Relaxed structures: SbTi on amorphous HfO2

The learned potential PET-MAD made the oxide and the electrode by melting and quenching. DFT then relaxed the atoms toward forces of 0.1 eV/Å.

A periodic stack of oxide and electrode (Hf42O84Sb26Ti26), relaxed in r2SCAN:
178
Lattice="10.5 0 0 0 10.5 0 0 0 26.6943" pbc="T T T"
O 8.801 3.166 0.1
Hf 3.848 5.784 0.08
Hf 5.364 0.236 0.35
O 1.166 2.277 0.865
O 6.886 9.297 0.857
Hf 6.854 7.156 1.009
O 0.071 7.831 1.151
O 5.471 5.788 1.498
O 8.954 0.892 1.571
O 3.296 4.395 1.57
O 0.496 4.759 1.551
O 3.07 6.978 1.62
O 1.751 10.033 1.676
O 4.5 9.607 1.805
Hf 10.23 9.751 1.952
O 5.961 1.234 2.113
O 8.433 6.535 2.241
Hf 1.84 3.345 2.481
Hf 10.381 6.342 2.567
Hf 2.966 8.787 2.726
O 6.41 7.796 2.943
Hf 4.171 5.596 3.028
Hf 6.691 9.784 2.973
O 8.705 8.988 3.078
O 2.848 1.831 3.401
Hf 9.001 2.013 3.351
O 1.066 7.765 3.538
Hf 4.841 1.877 3.639
O 10.409 0.373 3.684
O 0.245 3.093 3.702
O 5.144 3.927 3.688
O 2.415 4.832 3.997
O 7.922 3.533 4.098
O 4.025 7.367 4.078
O 7.742 0.73 4.195
Hf 7.997 7.311 4.293
O 5.101 10.433 4.272
O 9.552 5.808 4.39
O 2.358 9.742 4.558
Hf 1.346 1.118 5.015
O 6.427 6.228 5.139
O 7.172 9.066 5.178
O 9.747 1.885 5.538
O 5.684 2.136 5.51
Hf 6.351 4.114 5.455
O 9.6 8.245 5.495
Hf 1.163 8.339 5.478
Hf 9.546 4.035 5.564
Hf 9.017 10.248 5.558
O 2.311 2.594 5.941
Hf 2.422 4.541 5.981
Hf 4.58 7.061 5.956
Hf 5.938 0.093 6.12
O 4.455 5.028 6.269
O 2.526 7.008 6.251
O 0.541 10.193 6.261
O 7.922 4.227 6.626
O 0.586 4.746 6.554
O 5.157 8.729 6.922
O 7.744 0.392 7.07
Sb 4.423 1.224 8.449
Ti 5.216 9.174 8.801
Ti 7.339 0.739 8.956
Sb 9.377 5.789 9.797
Sb 6.547 6.898 9.802
Sb 8.752 9.106 10.056
Sb 9.16 2.612 10.151
Sb 4.247 4.868 10.214
Sb 3.428 8.149 10.552
Ti 6.883 4.182 10.707
Sb 0.824 10.302 10.964
Sb 5.84 1.501 11.285
Ti 3.322 0.575 11.415
Sb 2.143 3.414 11.414
Ti 6.106 9.242 11.598
Ti 9.95 4.51 12.183
Ti 5.199 6.63 12.314
Ti 8.232 7.285 12.298
Ti 4.722 3.532 12.793
Ti 7.835 2.235 12.987
Sb 7.344 4.926 13.28
Sb 3.979 9.163 13.514
Sb 7.928 9.721 13.634
Ti 1.242 10.04 13.644
Sb 10.405 2.219 13.697
Sb 0.245 6.888 13.69
Sb 2.978 1.645 14.024
Ti 1.769 4.416 14.142
Ti 5.744 0.986 14.465
Sb 4.321 5.55 14.65
Ti 6.045 7.846 14.823
Ti 9.562 4.576 15.26
Ti 8.541 1.153 15.496
Ti 6.586 3.599 15.552
Ti 9.047 8.244 15.79
Ti 3.842 3.172 16.009
Ti 3.614 10.322 16.117
Ti 0.944 2.175 16.219
Ti 1.294 7.354 16.228
Sb 0.606 10.011 16.311
Sb 7.527 6.145 16.686
Sb 6.598 9.795 16.781
Sb 1.621 4.739 16.937
Sb 3.902 7.745 17.229
Ti 5.799 1.798 17.468
Sb 8.797 2.901 17.588
Ti 8.934 0.037 17.962
Sb 5.277 4.523 17.952
Sb 2.804 1.465 18.142
Ti 9.881 5.456 18.181
Sb 10.319 8.107 18.613
Ti 5.955 7.242 18.89
O 5.773 1.548 19.538
O 8.497 0.209 19.904
O 10.482 4.962 20.092
Hf 4.396 2.848 20.2
O 6.24 8.843 20.158
O 3.062 4.492 20.447
Hf 1.298 3.472 20.53
O 7.586 6.491 20.63
O 5.027 6.721 20.574
Hf 6.649 0.216 20.705
Hf 10.229 0.029 20.923
O -0.001 2.015 21.077
O 2.892 2.06 21.29
Hf 9.36 6.118 21.336
O 1.662 9.989 21.319
O 5.468 4.041 21.487
O 9.9 8.524 21.676
Hf 6.458 7.668 21.844
Hf 4.058 5.599 21.884
O 7.324 1.635 22.067
O 8.824 4.184 22.098
O 5.048 0.443 22.177
O 2.305 6.445 22.316
Hf 1.373 8.21 22.373
Hf 3.11 0.455 22.478
O 1.083 3.746 22.55
Hf 7.008 3.523 22.614
O 7.181 9.531 22.57
O 9.758 0.407 22.849
O 10.494 6.4 23.092
O 8.068 7.136 23.112
O 3.123 8.996 23.102
Hf 9.962 2.526 23.152
O 5.031 7.098 23.193
O 3.511 4.448 23.547
Hf 9.029 9.007 23.62
Hf 6.581 0.7 23.9
Hf 1.536 5.226 23.949
O 5.584 2.553 24.011
O 0.603 8.855 24.053
O 2.644 1.325 24.228
O 7.17 4.801 24.156
O 8.139 2.383 24.279
O 10.064 4.204 24.479
Hf 8.874 6.002 24.683
Hf 4.113 8.279 24.75
Hf 3.803 2.958 24.926
O 8.124 10.294 24.884
O 5.246 9.999 25.011
O 0.156 1.846 25.226
O 2.667 6.772 25.223
O 9.202 7.885 25.342
O 2.18 4.058 25.648
Hf 7 3.707 25.82
O 0.321 5.97 25.766
O 2.527 9.276 25.869
Hf 0.76 7.995 25.96
O 5.013 4.146 26.102
Hf 8.908 1.128 26.205
O 6.747 1.544 26.184
O 5.169 7.274 26.18
Hf 1.811 0.664 26.27
Hf 0.23 3.81 26.431
O 7.737 5.66 26.395
O 10.435 10.117 26.537
O 3.729 1.443 26.562

A periodic stack of oxide and electrode (Hf42O84Sb26Ti26), relaxed in r2SCAN:
178
Lattice="10.5 0 0 0 10.5 0 0 0 26.1704" pbc="T T T"
O 0.81 0.849 0.239
Hf 5.47 3.072 0.183
O 6.627 8.861 0.186
Hf 7.536 0.149 0.275
O 4.647 1.125 0.336
O 9.409 7.926 0.354
O 7.268 2.112 0.664
Hf 2.629 7.37 0.859
O 1.23 5.714 1.031
O 3.875 9.039 0.993
O 6.365 4.333 1.714
O 8.8 10.191 1.738
O 4.269 3.124 1.783
O 9.917 3.457 1.807
O 4.291 6.655 1.839
O 7.101 6.993 1.881
Hf 5.55 8.447 1.988
O 2.505 0.721 2.057
Hf 0.444 1.514 2.105
O 6.271 10.398 2.213
O 1.519 8.181 2.31
Hf 9.964 8.456 2.344
Hf 4.456 1.114 2.466
Hf 7.905 3.219 2.546
Hf 0.479 4.901 2.836
Hf 4.645 4.934 2.755
O 9.667 6.474 2.817
O 0.314 10.315 3.119
O 2.698 4.775 3.267
O 9.115 1.714 3.444
O 4.133 9.868 3.613
O 6.534 2.047 3.7
O 1.066 2.707 3.709
Hf 7.844 0.122 3.778
O 8.221 4.624 3.805
Hf 7.63 6.545 3.866
O 5.965 7.99 3.944
O 8.486 8.587 3.872
Hf 2.089 9.551 3.873
O 3.883 2.153 4.183
O 5.61 5.383 4.421
O 0.491 8.186 4.59
O 0.8 5.21 4.869
Hf 2.586 3.697 5.104
Hf 10.431 1.685 5.234
O 3.039 8.203 5.17
O 6.436 10.452 5.224
O 9.197 0.036 5.42
O 1.547 0.197 5.447
Hf 5.368 1.832 5.48
Hf 4.984 8.936 5.461
O 8.502 6.646 5.74
Hf 1.635 6.837 5.719
O 9.414 3.179 5.938
Hf 9.425 8.521 5.925
O 3.105 5.485 6.104
O 1.552 2.522 6.307
O 4.368 3.36 6.275
O 4.239 0.375 6.361
Hf 5.133 5.384 6.528
O 6.86 4.333 6.635
O 5.388 7.344 6.553
Hf 8.682 4.737 6.821
Ti 2.506 0.903 6.988
O 0.35 7.518 7.031
Sb 8.129 9.567 8.48
Ti 10.425 7.872 8.929
Sb 2.172 9.577 8.912
Sb 8.881 2.545 9.058
Sb 1.929 2.202 9.422
Sb 8.093 6.567 9.409
Sb 4.853 4.618 9.688
Sb 1.063 5.393 9.723
Ti 10.345 0.25 9.808
Sb 4.293 7.505 10.001
Sb 4.839 1.485 10.334
Ti 1.612 8.002 11.055
Ti 8.94 8.865 11.126
Ti 7.507 1.325 11.257
Ti 0.354 3.255 11.5
Ti 6.443 6.469 11.612
Sb 8.078 4.081 11.75
Ti 3.141 5.415 11.689
Ti 2.21 0.495 11.786
Ti 10.017 6.099 11.896
Sb 6.293 9.364 11.977
Ti 5.488 3.673 12.355
Sb 9.88 0.795 12.494
Ti 3.78 8.323 12.667
Ti 5.106 1.031 13.092
Sb 2.814 3.013 13.158
Ti 0.511 8.992 13.442
Sb 8.283 7.619 13.48
Sb 1.686 6.61 13.668
Sb 4.842 5.985 13.916
Ti 7.63 2.413 14.181
Sb 10.033 4.11 14.264
Ti 8.098 10.191 14.262
Sb 3.013 10.146 14.45
Ti 7.41 5.237 14.459
Ti 5.756 8.506 14.704
Ti 0.829 1.473 14.793
Ti 4.944 3.422 15.25
Ti 10.05 6.795 15.326
Ti 2.07 4.505 15.747
Sb 5.851 0.679 15.82
Sb 10.479 9.437 16.158
Sb 8.901 1.262 16.543
Sb 7.477 7.233 16.639
Sb 2.85 2.18 16.929
Sb 7.089 4.04 16.965
Sb 3.763 6.151 17.161
Sb 0.103 5.535 17.597
Ti 4.698 3.887 18.371
Ti 2.002 4.268 18.925
Ti 6.002 6.281 18.896
O 9.196 2.408 19.312
O 6.917 10.064 19.388
O 5.221 2.259 19.556
Hf 8.655 4.471 19.553
Hf 7.435 1.46 19.742
Hf 3.312 1.479 19.797
O 1.631 2.602 19.804
O 5.079 4.903 20.187
O 7.617 6.162 20.244
O 5.051 7.566 20.183
O 3.807 10.15 20.251
O 0.765 0.136 20.528
O 2.176 5.367 20.561
O 7.308 3.375 20.682
Hf 5.593 9.493 20.651
Hf 0.002 1.992 20.827
O 10.209 4.195 20.849
O 9.976 7.257 21.001
Hf 3.853 6.274 21.183
O 8.736 1.018 21.415
O 6.179 0.96 21.539
Hf 5.437 3.271 21.46
Hf 0.42 9.021 21.56
O 3.62 2.242 21.746
Hf 0.563 5.751 21.827
O 1.997 7.617 21.859
Hf 8.045 7.108 22.051
O 6.47 8.625 22.321
O 4.121 4.604 22.517
O 9.164 8.923 22.598
O 0.887 2.203 22.692
O 9.155 5.531 22.775
O 6.61 5.664 22.95
Hf 7.539 1.169 23.052
O 4.26 7.187 23.069
O 6.476 2.907 23.264
Hf 2.696 3.061 23.369
O 1.56 4.807 23.357
O 0.967 9.594 23.442
O 8.921 2.513 23.878
Hf 7.975 4.338 23.886
Hf 2.464 8.033 23.879
O 0.479 7.039 24.04
Hf 4.907 5.499 24.229
O 7.958 7.718 24.348
Hf 5.797 8.706 24.27
O 6.604 0.09 24.464
O 2.457 1.407 24.546
O 3.895 9.421 24.456
Hf 0.243 1.594 24.559
Hf 9.828 8.685 24.579
O 9.16 0.126 25.007
O 4.077 3.721 24.955
O 2.853 6.414 25.183
O 0.713 3.355 25.286
Hf 0.668 5.309 25.261
O 6.553 4.668 25.356
O 5.637 6.983 25.376
O 9.077 5.301 25.454
O 1.699 8.773 25.761
Hf 2.832 0.091 26.047
Hf 7.64 6.71 26.112

A periodic stack of oxide and electrode (Hf42O84Sb26Ti26), relaxed in r2SCAN:
178
Lattice="10.5 0 0 0 10.5 0 0 0 27.0142" pbc="T T T"
Hf 3.091 6.986 0.025
O 0.906 1.006 0.11
Hf 1.427 4.12 0.222
Hf 5.096 4.105 0.196
O 6.356 0.853 0.324
Hf 2.364 10.146 0.657
Hf 5.932 9.466 0.939
O 6.985 5.131 1.084
O 8.249 2.365 1.211
O 10.443 3.446 1.349
O 1.747 5.927 1.338
O 9.415 6.209 1.316
Hf 9.901 0.961 1.403
O 7.112 7.777 1.402
O 4.024 0.357 1.467
O 4.437 5.903 1.512
O 5.233 2.899 1.768
O 2.74 3.591 1.773
O 2.442 8.488 1.889
O 10.091 9.378 2.004
Hf 8.761 4.35 2.123
Hf 0.42 7.486 2.061
Hf 6.641 1.607 2.338
O 1.56 0.801 2.404
O 7.339 10.217 2.395
Hf 6.055 6.679 2.641
O 5.055 8.534 2.585
Hf 3.553 1.938 2.753
Hf 2.965 5.22 3.123
O 9.508 0.989 3.47
O 7.577 2.858 3.647
O 7.139 5.262 3.635
O 1.778 6.985 3.656
O 5.176 1.065 3.807
O 9.741 4.893 3.789
O 9.862 7.597 3.823
Hf 3.529 8.393 3.847
Hf 8.63 9.404 3.78
O 4.345 3.75 4.061
O 4.42 6.48 4.09
O 7.396 7.821 4.082
Hf 0.9 0.69 4.351
O 2.494 1.911 4.48
O 1.86 4.478 4.615
O 2.107 9.576 4.592
Hf 8.453 6.267 4.92
O 7.569 0.153 5.161
Hf 8.438 2.001 5.258
Hf 6.247 4.218 5.271
Hf 0.888 7.904 5.333
O 10.202 9.644 5.251
O 10.461 2.284 5.433
O 4.869 8.935 5.473
Hf 0.156 4.304 5.695
Hf 5.511 0.431 5.759
O 8.463 4.173 5.81
Hf 3.256 3.26 5.878
O 2.754 7.386 5.934
O 6.657 6.145 6.019
O 6.569 2.392 6.083
O 10.248 6.353 6.051
Hf 4.676 6.921 6.341
O 4.566 4.779 6.388
O 4.093 1.58 6.48
O 1.699 3.803 7.067
Sb 9.723 2.038 8.72
Sb 6.208 10.297 8.771
Ti 1.375 3.732 8.948
Sb 3.912 7.242 9.122
Sb 10.248 5.813 9.295
Ti 7.015 2.503 9.511
Sb 3.998 2.387 10.11
Sb 7.115 5.549 10.126
Sb 0.763 9.37 10.124
Ti 8.629 10.361 10.294
Ti 6.138 8.232 10.525
Ti 3.555 9.929 10.727
Ti 1.121 1.498 10.893
Ti 1.8 6.824 10.87
Ti 9.107 7.632 10.964
Ti 4.199 5.132 11.129
Ti 6.13 0.876 11.395
Sb 1.553 4.089 11.667
Sb 8.844 2.257 11.872
Ti 6.477 3.654 12.023
Ti 9.447 5.101 12.217
Sb 4.061 7.583 12.537
Sb 7.508 9.203 12.681
Ti 10.014 10.268 12.669
Ti 6.892 6.382 12.805
Ti 3.571 2.578 12.907
Sb 2.271 0.121 13.177
Sb 0.244 7.59 13.29
Ti 2.275 5.741 13.608
Ti 4.949 9.891 13.557
Sb 4.867 4.775 13.94
Ti 1.016 2.509 14.016
Sb 5.965 1.844 14.149
Ti 8.04 3.832 14.341
Sb 9.137 1.218 14.899
Sb 0.046 4.798 15.157
Ti 0.555 9.764 15.287
Ti 3.469 1.082 15.443
Ti 4.341 7.104 15.414
Sb 7.351 6.404 15.54
Ti 1.441 7.025 15.938
Ti 2.925 4.585 16.084
Sb 5.363 9.534 16.437
Sb 9.464 7.809 16.979
Sb 1.609 2.229 17.115
Sb 2.513 9.367 17.051
Sb 9.385 0.061 17.489
Sb 4.549 2.598 17.52
Sb 5.484 5.619 17.582
Sb 2.074 6.008 18.396
Ti 4.114 7.859 18.537
Ti 2.874 3.719 19.334
O 4.353 8.132 20.438
O 4.24 4.283 20.548
O 1.609 3.168 20.739
O 0.748 6.967 20.742
O 0.972 10.28 20.736
O 9.551 4.566 20.877
O 6.779 6.358 20.93
O 6.692 2.748 21.164
Hf 0.905 5.09 21.274
Hf 4.642 6.212 21.398
O 3.972 1.05 21.532
Hf 7.727 4.585 21.535
Hf 0.794 1.489 21.58
Hf 0.606 8.587 21.724
O 9.144 8.722 21.843
O 6.511 9.986 21.832
Hf 4.775 2.866 21.931
O 9.39 1.415 22.008
Hf 7.353 8.061 22.045
Hf 4.392 9.655 22.006
O 2.914 5.798 22.395
Hf 7.486 1.356 22.551
O 2.485 9.074 22.619
O 5.713 4.827 22.738
O 5.242 7.658 22.807
O 8.3 5.973 23.106
O 7.922 3.366 23.274
O 0.682 4.82 23.304
O 1.623 1.434 23.353
O 5.594 1.867 23.549
O 3.51 3.378 23.527
O 0.579 7.646 23.664
O 7.367 8.413 23.978
O 4.537 9.889 24.094
Hf 2.535 5.002 24.262
Hf 7.012 4.771 24.392
O 7.8 0.647 24.457
Hf 10.003 6.105 24.485
Hf 3.824 1.63 24.631
Hf 1.984 8.879 24.585
O 0.107 10.002 24.635
O 3.289 7.202 24.906
Hf 5.429 8.18 24.851
Hf 0.623 1.466 25.143
Hf 8.717 9.437 25.204
O 1.831 3.084 25.52
O 2.586 0.167 25.569
O 9.539 2.488 25.621
O 8.599 5.203 25.635
O 6.114 6.279 25.599
O 1.033 5.588 25.761
O 9.348 7.618 25.829
O 6.583 3.505 25.913
Hf 7.734 1.831 26.133
O 4.315 2.478 26.247
O 6.907 8.804 26.249
O 3.459 5.028 26.3
O 1.62 8.39 26.616
O 8.896 0.134 26.843
O 4.428 8.534 26.814
Hf 7.838 6.701 26.875

A periodic stack of oxide and electrode (Hf42O84Sb26Ti26), relaxed in r2SCAN:
178
Lattice="10.5 0 0 0 10.5 0 0 0 25.9272" pbc="T T T"
O 4.595 0.083 0.127
Hf 5.377 4.13 0.105
Hf 3.121 1.614 0.333
Hf 3.144 6.887 0.298
Hf 7.121 6.891 0.527
O 1.19 0.897 0.811
O 8.931 5.754 0.886
O 6.97 9.957 0.963
O 8.978 2.679 1.115
O 1.375 6.189 1.203
O 2.932 8.677 1.31
O 3.875 5.243 1.427
O 5.211 7.449 1.359
O 0.318 9.037 1.429
O 5.137 2.579 1.526
Hf 7.076 1.61 1.55
O 6.583 5.138 1.729
Hf 8.866 9.273 1.848
Hf 4.897 9.525 1.806
O 2.629 3.008 1.858
O 3.319 0.569 2.303
Hf 8.685 4.375 2.278
O 7.681 7.702 2.427
Hf 2.068 4.829 2.464
Hf 1.68 9.917 2.619
O 8.493 0.512 2.752
O 0.164 4.039 2.878
O 5.758 0.647 3.002
O 7.38 2.98 3.024
Hf 5.166 5.729 3.125
Hf 4.08 2.299 3.311
O 0.695 0.762 3.775
O 4.484 9.027 3.81
O 3.208 6.005 3.854
O 9.516 8.831 3.854
O 5.284 3.944 4.127
O 8.47 5.277 4.174
O 1.828 8.683 4.21
Hf 0.506 2.632 4.291
O 2.473 3.489 4.262
Hf 7.795 7.498 4.432
O 5.902 6.832 4.546
Hf 8.736 0.289 4.788
O 9.119 2.389 4.859
O 4.053 1.335 5.011
Hf 7.141 3.275 5.033
O 7.238 9.344 5.009
Hf 5.445 10.46 5.018
O 0.868 6.217 5.247
Hf 3.459 7.956 5.252
O 6.947 1.339 5.466
Hf 0.286 8.411 5.595
Hf 2.306 4.928 5.724
O 0.547 3.804 5.957
O 9.098 7.249 5.969
Hf 9.623 5.271 6.144
O 10.01 10.123 6.125
O 7.798 4.468 6.528
O 3.558 6.319 6.465
O 4.562 9.247 6.453
O 1.973 8.285 6.754
Ti 2.644 6.989 8.107
Sb 5.643 2.798 8.264
Ti 4.368 9.216 8.393
Sb 2.502 4.06 8.53
Ti 7.701 4.618 8.579
Sb 10.069 6.236 8.937
Sb 9.839 2.94 9.01
Sb 5.408 6.606 8.955
Sb 2.527 0.688 9.281
Sb 9.771 9.651 9.555
Ti 7.809 7.598 9.913
Sb 6.369 10.183 10.056
Ti 7.111 2.355 10.641
Sb 2.785 8.297 10.577
Ti 3.413 5.504 10.772
Ti 1.545 2.738 10.875
Sb 4.434 2.917 11.019
Ti 6.366 5.099 11.013
Ti 9.115 4.543 11.296
Ti 0.1 7.521 11.323
Ti 3.94 0.209 11.672
Ti 5.437 7.964 11.672
Ti 1.13 10.336 11.785
Sb 9.553 1.7 12.088
Ti 8.354 9.726 12.145
Sb 1.11 5.139 12.273
Sb 8.111 6.948 12.559
Ti 2.463 7.476 13.146
Sb 7.179 3.496 13.155
Sb 4.828 5.728 13.176
Sb 2.264 1.95 13.623
Sb 0.046 8.847 13.835
Sb 5.448 9.879 13.865
Ti 10.168 3.495 14.1
Ti 7.627 1.069 14.288
Ti 2.697 4.864 14.541
Ti 10.295 6.195 14.566
Ti 2.623 9.853 14.615
Ti 7.804 8.647 14.837
Ti 10.28 0.864 14.86
Ti 7.366 5.571 14.911
Ti 4.705 7.562 15.049
Sb 2.168 7.456 16.003
Sb 8.22 3.068 16.241
Sb 0.977 4.312 16.526
Sb 1.978 0.684 16.835
Sb 8.268 0.028 16.934
Sb 4.247 5.23 16.94
Sb 9.152 6.467 17.029
Ti 0.119 9.027 17.029
Sb 6.351 7.405 17.152
Ti 10.417 2.113 17.601
O 0.358 8.796 18.954
O 0.663 2.273 19.355
Hf 0.755 0.176 19.71
O 1.582 5.748 19.723
O 7.414 3.205 19.817
Hf 7.256 1.262 19.853
O 5.2 1.142 19.963
Hf 10.433 6.922 19.975
O 3.894 7.984 19.972
O 5.642 5.433 20.062
Hf 3.782 5.986 20.084
O 9.2 0.589 20.185
O 3.18 3.878 20.3
O 8.4 7.13 20.335
O 6.536 9.556 20.318
O 2.678 0.468 20.516
Hf 1.11 3.888 20.617
Hf 7.48 5.047 20.708
O 9.743 5 20.747
Hf 4.493 9.65 20.823
Hf 4.142 2.357 21.17
O 0.671 7.567 21.613
Hf 7.408 8.339 21.589
O 0.493 10.289 21.66
O 7.404 1.361 21.874
O 10.347 2.688 21.866
O 3.678 6.222 22.241
O 6.779 6.502 22.221
Hf 9.409 0.953 22.261
O 2.486 2.486 22.428
O 4.298 0.596 22.506
O 5.21 3.291 22.511
O 7.73 4.092 22.496
O 1.281 4.78 22.511
O 5.455 8.655 22.479
O 2.883 9.062 22.518
Hf 2.088 0.472 22.659
O 8.48 9.475 22.921
Hf 9.664 4.346 23.006
Hf 2.001 7.25 22.992
Hf 6.753 2.425 23.498
O 9.588 6.273 23.6
Hf 5.35 6.656 23.597
O 0.333 0.701 23.932
O 8.833 2.224 23.929
Hf 2.694 4.035 23.916
Hf 4.57 9.789 24.096
O 6.379 0.44 24.178
O 3.799 7.851 24.546
O 2.631 0.075 24.657
O 4.197 5.296 24.746
O 1.866 5.849 24.696
O 0.957 8.075 24.676
O 6.335 8.185 24.832
Hf 7.755 9.644 24.81
O 4.143 2.83 24.987
O 10.124 4.234 24.997
O 6.558 5.594 25.029
O 1.681 2.837 25.153
Hf 10.337 6.316 25.386
Hf 10.192 2.249 25.494
Hf 0.746 9.873 25.456
O 6.793 2.771 25.569
O 9.278 0.117 25.845
O 8.766 8.059 25.872

A periodic stack of oxide and electrode (Hf42O84Sb26Ti26), relaxed in r2SCAN:
178
Lattice="10.5 0 0 0 10.5 0 0 0 27.443" pbc="T T T"
Hf 5.961 4.226 0.09
Hf 1.185 1.609 0.22
Hf 10.495 8.823 0.604
O 9.754 2.343 0.715
O 7.904 5.452 0.658
Hf 7.843 1.443 0.787
O 5.825 2.329 1.069
O 1.39 10.289 1.141
O 9.146 10.179 1.327
O 0.019 4.848 1.356
O 1.546 7.866 1.589
O 2.424 5.546 1.817
O 6.925 7.576 1.766
O 4.096 9.707 1.805
O 6.778 10.462 1.883
O 5.721 4.875 2.033
O 1.382 2.442 2.123
O 9.646 7.622 2.075
O 7.919 3.089 2.307
Hf 9.955 3.336 2.639
Hf 7.468 5.746 2.688
Hf 0.816 6.283 2.747
Hf 8.149 8.97 2.745
Hf 2.353 9.302 2.813
O 4.137 1.582 3.03
Hf 5.733 3.072 3.026
Hf 5.369 10.49 3.316
O 9.346 5.203 3.509
O 1.583 0.377 3.84
Hf 2.435 2.395 3.787
O 1.182 4.183 3.961
O 7.847 7.124 4.146
O 1.518 7.859 4.145
O 4.12 3.675 4.238
O 6.479 1.622 4.263
O 9.491 2.17 4.266
O 6.703 9.345 4.314
O 3.96 9.362 4.314
O 9.304 9.677 4.284
O 6.903 4.402 4.474
Hf 0.027 0.583 5.16
O 5.036 6.465 5.168
Hf 7.836 2.571 5.505
Hf 8.79 5.944 5.474
O 1.388 2.202 5.614
O 0.298 6.081 5.575
Hf 4.743 4.673 5.833
Hf 4.69 8.256 5.829
Hf 0.969 4.169 5.962
Hf 7.944 9.319 5.97
O 9.219 4.037 6.201
Hf 1.112 7.913 6.177
O 8.504 0.789 6.289
O 2.809 4.713 6.338
O 8.999 7.679 6.495
O 0.492 9.726 6.494
O 6.135 3.171 6.687
O 2.964 8.101 6.71
O 6.2 9.03 6.843
Ti 5.966 3.245 8.53
Sb 5.337 5.925 8.618
Sb 3.152 2.396 8.716
Sb 1.361 6.223 9.056
Sb 8.513 3.431 9.598
Sb 5.234 0.585 9.704
Sb 7.991 7.499 9.786
Sb 0.451 0.94 10.097
Ti 3.43 4.733 10.225
Sb 0.159 8.404 10.601
Ti 9.72 5.459 10.908
Ti 6.776 5.319 10.962
Sb 5.452 2.977 11.336
Ti 2.835 1.595 11.422
Sb 8.029 0.045 11.722
Ti 1.762 6.699 12.037
Sb 4.544 6.765 12.014
Ti 9.553 2.361 12.077
Sb 1.357 3.893 12.071
Ti 5.371 0.571 12.674
Ti 8.66 7.761 12.679
Ti 0.178 10.21 12.858
Ti 3.769 4.407 13.155
Sb 8.375 4.951 13.291
Sb 2.95 10.056 13.322
Sb 6.368 8.39 14.344
Ti 7.521 0.435 14.413
Ti 2.51 2.216 14.422
Ti 0.563 5.093 14.432
Ti 5.932 5.551 14.429
Sb 0.347 7.888 14.355
Sb 5.603 2.617 14.461
Ti 3.143 7.385 14.485
Sb 10.136 1.598 14.799
Ti 8.467 6.759 15.53
Ti 4.748 10.438 15.544
Ti 8.041 3.455 15.647
Sb 3.095 4.898 15.803
Ti 1.64 10.053 15.842
Ti 9.417 9.507 16.211
Ti 1.152 2.986 16.679
Ti 1.151 6.929 16.716
Ti 5.68 2.775 17.088
Sb 9.825 4.86 17.139
Ti 6.584 8.268 17.077
Sb 6.417 5.401 17.184
Sb 3.59 8.284 17.18
Sb 7.225 0.576 17.282
Sb 3.257 1.463 17.34
Sb 0.161 0.798 18.128
Sb 9.178 7.712 18.245
Ti 1.227 8.909 18.612
O 7.203 5.02 20.285
O 1.517 8.873 20.505
O 2.453 2.104 20.949
Hf 7.32 6.875 20.917
O 5.441 7.316 21.006
O 7.209 1.524 21.237
O 10.245 6.429 21.187
O 8.49 8.595 21.221
Hf 1.754 0.349 21.366
Hf 7.475 3.508 21.494
O 9.419 3.653 21.464
O 10.209 10.443 21.568
O 5.142 3.058 21.675
Hf 10.394 8.317 21.676
O 3.705 10.191 21.703
O 6.221 9.746 21.894
O 2.411 5.176 21.995
Hf 0.327 4.809 22.146
Hf 8.221 10.48 22.245
Hf 5.33 1.068 22.253
Hf 3.234 3.304 22.34
Hf 4.675 8.523 22.371
O 7.582 6.397 22.782
O 1.181 3.1 23.056
O 1.533 0.387 23.366
O 9.039 1.486 23.517
O 7.38 3.864 23.458
O 3.936 1.78 23.632
O 2.913 8.074 23.669
O 0.27 8.354 23.657
O 6.645 0.976 23.795
O 4.821 6.46 23.825
O 0.583 5.784 23.914
Hf 2.677 5.982 23.931
O 8.327 9.402 23.917
O 5.136 9.25 24.206
Hf 0.255 1.887 24.275
O 3.31 4.133 24.322
Hf 6.701 5.649 24.363
Hf 1.724 9.444 24.78
Hf 7.656 2.431 24.971
Hf 9.957 7.139 25.206
O 6.774 7.644 25.153
Hf 6.89 9.821 25.157
O 9.571 3.188 25.287
O 5.881 3.669 25.372
Hf 4.136 2.615 25.527
Hf 4.608 7.731 25.549
O 8.408 5.725 25.585
O 0.78 0.65 25.837
O 2.96 6.444 25.922
O 5.394 1.017 26.014
O 3.299 9.301 26.144
O 0.751 8.425 26.162
O 7.943 0.737 26.291
O 0.318 5.939 26.558
O 5.647 6.076 26.594
O 8.885 8.204 26.728
O 1.213 3.481 26.772
O 7.69 3.212 26.946
O 5.792 8.929 26.926
O 3.113 1.504 27.013
Hf 9.558 4.352 26.991
O 3.936 4.026 27.125
Hf 7.236 7.228 27.227
Hf 2.211 5.139 27.37
Hf 4.371 10.445 27.363
